Relaxed structures: amorphous Zr50Ti33W17 oxide

A learned potential made each cell by melting and quenching, and DFT then relaxed it at 0 K.

A cell of the glass, with its volume free (O69Ti11W5Zr16), relaxed in r2SCAN+rVV10:
101
Lattice="10.8945 0 0 0 10.8945 0 0 0 10.8945" pbc="T T T"
O 1.156 6.767 0.046
Ti 6.809 0.192 0.084
O 5.945 7.338 0.089
O 3.007 1.423 0.185
Ti 8.58 4.793 0.287
Ti 4.235 8.315 0.448
O 4.553 4.724 0.727
Ti 7.642 8.192 0.714
Zr 2.624 5.538 0.944
O 5.279 9.791 1.047
O 1.978 3.654 1.22
O 0.922 0.99 1.386
O 9.364 8.166 1.425
Zr 5.983 3.271 1.537
O 7.881 10.084 1.497
O 8.087 3.575 1.707
O 9.66 5.474 1.794
O 0.826 8.763 1.785
O 3.836 7.316 1.878
O 6.335 0.927 2.03
Zr 10.038 10.227 2.002
W 2.243 2.059 2.154
O 4.092 2.656 2.491
Zr 10.758 7.088 2.614
O 6.638 8.258 2.558
O 9.409 1.02 2.707
O 6.63 5.546 2.691
O 1.589 5.949 2.655
W 6.202 10.105 2.772
O 2.83 0.434 3.05
Ti 8.364 5.052 3.102
Zr 5.17 6.809 3.444
O 1.306 2.549 3.564
O 6.517 3.017 3.611
O 4.084 5.099 3.659
O 10.049 9.083 3.746
O 4.85 9.747 3.914
Zr 8.409 1.888 4.141
O 9.208 6.494 4.077
O 7.434 10.576 4.112
O 9.082 3.831 4.253
Zr 4.723 3.218 4.512
Zr 2.246 5.634 4.696
O 0.689 7.306 4.693
O 3.504 7.367 4.706
Ti 3.212 0.14 4.789
O 0.454 4.699 5.047
O 4.405 1.35 5.201
O 5.944 7.219 5.327
O 9.937 1.587 5.357
O 2.797 3.616 5.389
W 10.053 8.161 5.386
Zr 0.699 2.669 5.644
O 8.295 8.838 5.682
O 1.719 0.757 5.75
Ti 9.527 4.98 5.811
O 7.216 1.313 5.868
Ti 4.442 8.329 6.016
O 7.75 5.008 6.085
O 3.09 9.627 6.133
W 7.338 10.426 6.118
O 5.153 4.217 6.225
O 10.844 9.317 6.468
O 5.753 9.803 6.55
O 9.717 6.766 6.634
O 2.591 5.737 6.795
Zr 6.2 5.912 6.942
O 10.144 3.799 7.065
Zr 3.45 3.933 7.431
Zr 1.564 10.294 7.419
O 1.64 2.855 7.511
O 4.34 7.47 7.519
O 8.313 10.551 7.619
O 7.429 6.639 8.283
O 4.457 2.329 8.369
O 0.42 6.02 8.455
O 0.153 0.28 8.608
O 5.001 5.138 8.563
Zr 2.394 6.717 8.558
O 1.711 8.603 8.576
Zr 0.484 3.974 8.776
O 2.669 0.396 8.914
Zr 9.356 6.626 8.856
O 2.414 4.638 9.273
Zr 9.305 10.297 9.324
O 10.068 8.383 9.431
O 5.395 10.695 9.477
W 4.252 1.158 9.682
O 9.549 4.587 9.687
O 0.462 2.433 10.122
O 3.682 6.76 10.246
O 7.571 9.342 10.162
Ti 1.159 0.88 10.315
O 8.245 0.916 10.299
Ti 5.452 5.66 10.252
O 6.79 4.419 10.693
O 5.586 1.897 10.843
O 8.36 6.574 10.75
Ti 0.965 8.586 10.825
O 2.68 9.214 10.889
O 10.745 10.312 10.89

A cell of the glass, with its volume free (O70Ti10W6Zr16), relaxed in r2SCAN+rVV10:
102
Lattice="10.8829 0 0 0 10.8829 0 0 0 10.8829" pbc="T T T"
O 8.382 1.733 0.022
O 3.292 0.912 0.124
Zr 1.673 10.211 0.218
Zr 2.208 2.706 0.383
O 0.673 1.072 0.516
O 8.489 5.843 0.644
O 8.612 8.686 0.759
W 4.788 10.386 0.871
O 6.179 3.007 1.014
O 0.555 3.39 1.321
Zr 6.899 7.304 1.257
O 1.925 5.99 1.439
O 6.104 9.334 1.379
Zr 9.95 1.837 1.522
Zr 3.981 5.441 1.486
O 3.27 9.698 1.543
Zr 10.402 5.183 1.641
O 6.079 5.403 1.591
O 0.518 9.491 1.73
Ti 1.354 7.748 1.779
O 8.968 3.652 1.88
O 10.518 7.152 2.026
O 3.329 3.475 2.059
O 5.048 0.815 2.208
O 4.842 7.36 2.305
O 9.224 0.172 2.403
Zr 9.593 9.014 2.652
Zr 7.142 4.104 2.756
O 7.888 7.634 2.983
O 2.402 8.048 3.27
O 7.374 2.113 3.442
O 0.044 4.749 3.641
O 3.789 5.519 3.634
O 5.384 3.517 3.696
Ti 5.553 1.566 3.774
O 10.174 2.075 3.773
O 1.786 2.34 3.807
Ti 3.423 3.601 3.919
Ti 4.031 7.362 3.938
O 1.091 10.583 4.205
O 7.834 5.161 4.301
O 10.782 8.293 4.27
Zr 8.537 0.777 4.423
O 8.583 9.64 4.399
W 0.398 3.335 4.687
O 3.987 1.94 4.777
Ti 1.47 8.873 4.761
O 3.519 10.005 4.834
O 6.275 0.278 4.862
O 5.493 8.077 4.92
Zr 7.504 8.025 4.956
O 2.083 4.353 5.152
Zr 2.324 0.787 5.309
O 2.882 7.399 5.594
O 9.8 3.656 5.794
Ti 8.43 4.875 6.008
O 0.437 6.473 6.157
O 8.548 6.841 6.177
Zr 5.002 9.95 6.165
O 1.048 2.307 6.301
O 8.6 0.9 6.398
O 7.101 9.269 6.558
O 1.337 9.785 6.556
O 7.008 4.06 6.729
Zr 2.521 5.748 6.673
O 4.227 4.544 6.855
O 3.518 0.443 7.047
W 10.207 7.062 7.425
O 9.891 8.952 7.388
Ti 7.598 10.724 7.493
O 5.882 0.377 7.723
O 9.527 5.282 7.684
O 4.863 8.564 7.733
Ti 5.608 4.213 7.891
O 10.812 0.852 8.059
O 1.464 4.689 8.134
W 0.474 10.102 8.132
Ti 0.779 2.951 8.195
O 3.237 6.711 8.425
O 5.756 5.964 8.545
O 0.684 7.3 8.572
Zr 4.059 0.807 8.927
O 5.211 2.674 8.998
O 2.059 10.353 9.042
O 2.192 2.245 9.149
O 8.983 7.146 9.112
W 4.94 7.488 9.177
O 8.081 10.262 9.177
O 10.276 3.294 9.266
O 7.362 3.852 9.468
Zr 9.096 5.043 9.692
Ti 8.903 8.84 9.905
O 10.642 9.578 9.863
Zr 1.95 6.159 9.989
O 4.41 9.661 10.014
O 6.499 7.845 10.114
O 5.795 0.747 10.448
W 6.768 2.343 10.415
O 0.04 5.476 10.534
O 3.041 4.464 10.608
O 4.081 6.826 10.725
O 1.759 8.08 10.872

A cell of the glass, with its volume free (O69Ti11W5Zr16), relaxed in r2SCAN+rVV10:
101
Lattice="10.8026 0 0 0 10.8026 0 0 0 10.8026" pbc="T T T"
Zr 2.291 0.999 0.236
O 9.983 10.099 0.275
O 6.903 5.885 0.405
O 1.549 3.029 0.474
Ti 5.697 10.342 0.506
O 3.987 2.034 0.636
O 4.063 4.757 0.709
O 2.167 8.125 0.848
O 9.371 4.462 1.23
Ti 0.517 4.251 1.335
Ti 6.564 7.49 1.44
O 8.964 1.592 1.543
Zr 3.346 6.508 1.6
O 3.218 10.409 1.573
O 0.943 0.644 1.795
W 9.71 0.042 1.899
O 6.917 3.229 1.942
O 5.794 9.133 2.106
O 5.815 0.706 2.186
O 1.659 5.486 2.207
Zr 5.075 2.605 2.295
W 1.952 9.408 2.44
O 5.185 6.684 2.487
Ti 8.582 3.428 2.601
O 0.158 9.237 2.599
O 8.372 9.868 2.681
O 0.083 3.209 2.78
O 7.681 7.224 2.757
O 2.915 2.984 3.124
O 10.313 6.874 3.205
O 2.613 7.908 3.237
Ti 6.354 10.246 3.556
O 10.178 0.693 3.651
O 5.045 4.458 3.74
O 8.078 4.796 3.666
Zr 1.125 1.783 3.821
O 2.121 10.519 4.016
Zr 6.448 6.051 4.18
Zr 9.079 8.154 4.189
O 4.882 2.061 4.312
Zr 0.993 6.427 4.333
O 8.942 2.759 4.584
O 7.262 0.781 4.705
O 7.032 8.81 4.692
W 3.641 3.666 4.761
O 4.926 10.249 4.757
O 0.055 4.894 5.109
O 2.937 5.337 5.157
O 8.286 6.611 5.294
W 9.114 0.958 5.377
O 2.267 2.528 5.427
O 5.28 6.944 5.539
O 10.682 7.8 5.521
O 9.243 9.966 5.458
Zr 8.971 4.685 5.619
O 2.313 7.952 5.647
O 0.216 1.378 5.733
Zr 3.158 9.834 5.736
O 6.841 4.594 5.998
Zr 5.509 1.275 6.108
O 4.48 3.381 6.398
Ti 6.213 8.801 6.428
O 3.6 0.727 6.746
Zr 3.648 6.812 6.771
O 8.776 1.481 7.026
Ti 0.833 8.189 7.034
O 4.399 8.751 6.97
O 6.406 10.493 7.039
O 1.391 10.04 7.092
O 1.305 6.234 7.236
Zr 1.658 1.478 7.325
O 1.008 3.43 7.53
Ti 5.966 4.19 7.508
O 6.454 2.343 7.634
O 9.672 4.997 7.821
O 7.051 7.938 7.792
O 4.781 5.736 7.978
O 10.335 8.358 8.226
W 0.675 4.935 8.362
O 2.566 7.91 8.465
O 0.162 1.175 8.668
O 7.028 4.987 8.796
Zr 7.786 1.425 8.931
O 8.612 10.258 8.948
Zr 10.676 10.144 9.133
O 2.688 1.93 9.162
Ti 8.001 8.467 9.237
O 4.914 3.643 9.331
O 2.381 4.823 9.264
O 8.577 2.983 9.709
O 8.844 7.079 9.893
Zr 5.339 5.558 9.991
Ti 3.078 8.68 9.999
O 1.737 10.082 10.042
Ti 3.309 3.442 10.099
O 0.03 5.039 10.136
Zr 8.673 5.013 10.081
O 4.367 9.977 10.088
O 6.643 0.72 10.422
O 4.322 7.247 10.669
O 6.84 8.774 10.714

A cell of the glass, with its volume free (O70Ti10W6Zr16), relaxed in r2SCAN+rVV10:
102
Lattice="10.806 0 0 0 10.806 0 0 0 10.806" pbc="T T T"
Ti 2.995 4.977 0.044
Ti 5.849 9.051 0.021
O 4.675 10.522 0.161
Zr 9.46 6.431 0.35
O 8.785 1.974 0.451
Ti 3.095 0.56 0.928
O 7.038 4.076 0.941
O 9.877 10.102 0.919
O 1.25 0.508 0.996
W 5.451 3.256 0.983
O 7.34 9.467 0.972
O 3.525 2.374 1.222
O 1.586 4.767 1.206
O 0.463 7.424 1.235
O 4.468 4.963 1.35
W 0.686 9.311 1.275
O 2.609 9.367 1.343
O 5.275 8.114 1.463
Zr 8.245 0.4 1.643
O 6.272 1.477 1.743
Zr 10.345 2.929 1.688
O 8.586 7.192 1.967
O 9.972 4.879 2.299
O 3.615 0.498 2.806
O 1.041 2.433 2.813
Zr 1.326 5.995 2.766
O 2.976 7.067 2.812
O 5.2 3.307 2.927
O 6.653 5.931 2.949
Zr 7.003 8.241 2.888
Zr 3.93 8.98 2.921
O 9.21 1.687 2.975
O 0.467 9.308 3.053
Zr 2.92 2.6 3.322
Zr 4.685 5.796 3.314
O 5.802 10.046 3.288
Ti 5.472 1.016 3.4
O 8.506 9.957 3.364
Zr 8.538 5.655 3.629
O 2.739 4.63 3.664
O 5.209 7.681 3.948
O 0.073 6.878 4.172
O 8.226 7.49 4.449
O 6.853 1.551 4.495
Zr 9.874 8.761 4.58
O 7.574 4.05 4.671
O 3.099 9.41 4.67
O 4.424 2.027 4.772
Zr 8.713 0.82 4.982
Ti 5.937 3.26 5.091
O 4.765 4.776 5.151
O 10.623 10.715 5.152
O 9.712 5.024 5.29
O 1.986 2.757 5.367
Ti 2.971 4.267 5.822
O 9.778 2.294 5.911
O 8.354 9.685 5.853
O 1.828 5.656 5.985
Ti 0.109 6.161 6.083
Zr 0.863 1.206 6.301
W 3.865 9.667 6.312
O 5.541 10.23 6.279
O 2.686 0.288 6.518
O 3.999 7.862 6.544
O 10.354 7.893 6.452
Zr 8.58 3.875 6.636
O 6.465 3.358 6.833
O 7.749 0.93 7.034
O 7.943 5.764 7.288
O 3.608 3.922 7.448
W 7.534 10.013 7.533
O 10.438 4.894 7.615
O 6.97 8.098 7.568
O 0.417 10.697 7.872
O 1.725 7.566 8.028
O 4.835 1.752 8.096
O 0.81 2.387 8.106
O 5.098 5.858 8.09
O 3.744 9.604 8.331
Ti 5.175 3.571 8.374
Zr 0.116 8.626 8.392
W 6.809 6.505 8.498
Zr 3.642 7.426 8.52
O 8.985 2.954 8.561
O 8.911 9.687 8.577
O 6.311 10.3 9.02
Ti 4.583 0.327 9.073
W 0.083 3.816 9.059
O 6.804 4.466 9.126
O 1.602 4.637 9.414
O 10.136 7.284 9.571
O 5.454 7.809 9.56
Zr 0.905 0.747 9.657
O 2.857 0.95 9.808
Ti 7.855 3.179 10.043
O 4.386 3.789 10.12
O 7.667 6.683 10.092
O 0.939 9.487 10.083
O 6.241 2.251 10.216
O 3.107 6.613 10.339
O 9.613 4.48 10.425
O 0.348 2.538 10.547

A cell of the glass, with its volume free (O69Ti11W5Zr16), relaxed in r2SCAN+rVV10:
101
Lattice="10.8033 0 0 0 10.8033 0 0 0 10.8033" pbc="T T T"
O 10.683 8.467 0.016
W 5.911 2.733 0.242
Zr 0.868 10.243 0.461
O 2.202 3.079 0.604
O 4.247 8.784 0.594
O 4.477 4.281 0.777
Zr 5.832 5.781 0.967
O 2.84 0.412 1.105
Zr 2.624 5.062 1.194
Ti 8.998 3.909 1.531
O 6.986 4.144 1.564
O 8.623 7.95 1.683
O 1.958 8.901 1.753
O 5.543 2.13 1.918
O 0.281 0.626 2.043
O 3.969 6.388 2.034
O 10.654 3.207 2.089
Ti 3.695 9.878 2.073
Zr 2.026 1.911 2.32
O 1.015 5.959 2.293
O 5.652 10.354 2.355
O 9.196 5.37 2.592
O 6.468 6.869 2.574
O 8.327 2.471 2.704
Ti 1.22 7.669 2.904
O 8.346 0.072 3.063
O 2.364 4.037 3.129
O 10.423 8.209 3.346
Ti 9.851 1.478 3.362
Zr 6.487 3.082 3.469
Ti 4.938 7.024 3.53
O 3.698 2.125 3.638
O 4.236 8.726 3.574
O 2.673 10.65 3.584
Zr 0.328 4.476 3.709
Zr 8.788 7.109 3.729
W 6.784 10.405 3.738
O 5.42 4.811 3.769
O 0.883 2.163 4.005
O 7.353 8.647 4.054
O 6.284 1.272 4.478
O 2.139 7.621 4.465
O 9.672 3.268 4.658
O 10.037 5.785 4.941
Ti 2.734 9.379 4.863
W 3.128 3.232 4.974
O 9.906 0.695 5.054
O 5.361 7.084 5.338
O 7.191 3.849 5.373
O 3.653 5.062 5.441
O 7.614 6.257 5.436
O 1.439 4.16 5.57
Ti 5.778 5.231 5.59
O 6.188 10.034 5.638
O 9.293 8.277 5.695
O 4.721 2.865 5.896
Ti 8.837 4.644 5.864
O 1.221 9.756 5.886
O 2.356 1.925 6.011
Zr 0.248 2.191 5.984
Zr 7.261 8.366 6.267
O 3.673 9.941 6.354
Zr 4.985 0.834 6.532
Ti 10.163 9.566 6.588
O 10.089 3.693 6.985
Zr 2.787 5.519 7.267
O 5.214 5.324 7.372
O 8.513 9.948 7.391
O 0.339 0.641 7.457
O 8.344 5.127 7.763
Zr 2.106 10.221 7.803
O 6.246 0.857 7.952
O 3.415 0.99 8.031
O 6.894 7.629 8
O 0.308 8.775 8.009
O 0.871 5.836 8.104
O 2.97 7.362 8.143
O 8.927 1.79 8.415
O 3.047 4.009 8.409
Zr 6.66 5.78 8.665
Zr 10.088 4.635 8.812
O 4.824 9.275 8.792
Zr 7.802 0.29 9.036
Ti 10.541 1.41 9.116
O 0.636 3.032 9.152
Ti 0.932 7.361 9.31
Zr 2.708 2.37 9.463
O 9.912 6.613 9.629
O 1.507 0.629 9.67
W 3.933 8.139 9.717
O 2.176 9.044 9.713
O 6.355 4.198 9.951
O 4.986 6.618 9.955
O 7.973 9.223 10.096
O 4.577 1.975 10.157
O 9.885 0.233 10.325
O 2.059 6.455 10.525
O 7.216 1.569 10.627
O 9.293 4.051 10.577
O 7.51 6.513 10.586
W 8.845 7.839 10.765

A cell of the glass, with its volume free (O70Ti10W6Zr16), relaxed in r2SCAN+rVV10:
102
Lattice="10.7984 0 0 0 10.7984 0 0 0 10.7984" pbc="T T T"
O 6.51 1.293 0.127
Zr 7.098 6.212 0.092
O 2.93 7.595 0.062
O 8.896 9.587 0.131
Zr 10.413 4.718 0.178
O 9.163 6.354 0.529
W 1.464 1.746 0.597
O 10.578 1.13 0.905
O 3.391 1.773 0.876
Ti 6.999 3.156 0.871
O 6.154 7.78 0.895
Ti 1.714 7.11 1.291
O 4.938 10.041 1.297
O 1.355 5.277 1.514
O 0.3 8.255 1.511
Ti 4.884 1.19 1.673
O 7.618 4.725 1.685
O 4.149 5.475 1.65
O 8.248 1.7 1.847
O 5.684 2.84 1.987
O 10.224 3.932 2.012
O 1.532 2.283 2.496
Zr 6.105 9 2.611
O 2.992 7.81 2.68
O 8.033 9.018 2.813
Ti 1.139 4.209 3.048
O 6.497 0.396 3.194
W 4.094 6.153 3.243
O 9.542 6.686 3.306
Zr 9.886 8.594 3.279
O 4.058 1.299 3.363
Zr 8.849 4.87 3.39
O 5.607 7.136 3.354
O 9.81 0.1 3.465
W 8.345 1.065 3.594
O 2.028 10.498 3.62
O 2.188 5.647 3.829
O 4.607 9.594 4.088
W 2.265 1.554 4.221
O 8.823 2.653 4.271
W 2.842 8.974 4.344
O 2.411 3.382 4.437
O 10.706 4.36 4.4
O 4.498 4.84 4.47
O 1.037 8.231 4.489
O 7.318 5.165 4.559
Zr 5.448 0.782 5.044
O 3.612 7.248 4.994
O 0.683 1.583 5.13
O 6.015 2.599 5.111
O 7.753 0.378 5.367
O 9.585 8.989 5.362
O 3.346 1.207 5.648
Zr 6.065 4.461 5.804
Ti 10.605 3.191 5.917
Zr 2.71 5.099 5.889
O 10.068 6.486 5.955
O 2.943 9.309 6.097
Ti 0.183 8.147 6.185
O 9.11 4.317 6.645
O 1.133 3.998 6.728
O 5.763 8.491 6.73
Ti 4.164 7.76 6.784
O 3.87 3.625 6.888
O 4.645 5.881 6.903
O 1.944 6.796 6.853
Zr 9.195 10.692 6.897
O 9.648 1.962 7.013
O 7.502 6.448 6.994
O 5.188 0.759 7.146
O 0.344 9.849 7.051
Ti 3.625 1.895 7.531
W 9.181 6.046 7.492
O 6.658 3.853 7.726
O 8.348 9.161 7.745
O 2.06 1.17 7.959
O 10.487 7.325 8.142
Ti 6.942 8.104 8.159
Zr 8.423 3.043 8.296
O 3.63 8.144 8.49
O 7.815 1.047 8.612
Ti 1.042 10.581 8.726
Zr 4.817 4.641 8.796
O 9.56 4.831 8.946
Zr 1.963 7.002 8.905
O 10.199 0.396 9.055
Zr 5.743 0.623 9.122
O 4.555 2.46 9.052
O 3.016 5.296 9.126
O 8.265 7.088 9.245
O 5.737 6.694 9.324
O 6.353 9.371 9.352
O 0.962 8.877 9.493
O 4.124 10.468 9.659
Zr 9.953 8.047 10.249
O 1.796 0.309 10.422
O 8.758 2.95 10.361
O 1.064 3.166 10.394
O 6.243 4.347 10.377
O 0.664 6.448 10.394
Zr 4.643 8.693 10.361
Zr 8.811 0.749 10.675
